Relaxed point defects in Ca2Pt (Pnma)

Each is one defect in a periodic cell, named by the atoms that it adds and removes. Nearby atoms may have rearranged, and its site needn't be the most stable one. Unless it was free, the lattice is the bulk crystal's, which may come from another functional.

One interstitial H atom (Ca16HPt8), relaxed in r2SCAN with the lattice free:
25
Lattice="7.5961 4.5132 0.0307 -15.1922 0 -0.0614 -7.5594 -9.0265 9.0758" pbc="T T T"
H -4.859 1.1 0.743
Ca 2.729 3.306 0.703
Ca -4.868 3.408 0.673
Pt 5.72 3.314 1.109
Pt -1.876 3.4 1.078
Ca -7.347 1.1 1.496
Ca 0.178 1.1 1.568
Ca -3.673 1.1 2.996
Ca 3.993 1.1 3.116
Pt -5.731 -1.211 3.515
Pt -13.328 -1.102 3.484
Ca -1.11 -1.166 3.938
Ca -8.706 -1.146 3.907
Ca -14.044 -3.413 5.142
Ca -6.536 -3.413 5.244
Pt -9.552 -3.413 5.522
Pt -1.822 -3.413 5.679
Ca -11.558 -5.707 6.049
Ca -19.154 -5.632 6.018
Ca -7.7 -5.71 7.602
Ca -15.296 -5.628 7.572
Pt -20.805 -7.926 7.968
Pt -13.211 -7.926 8.053
Ca -17.797 -7.926 8.37
Ca -10.265 -7.926 8.529
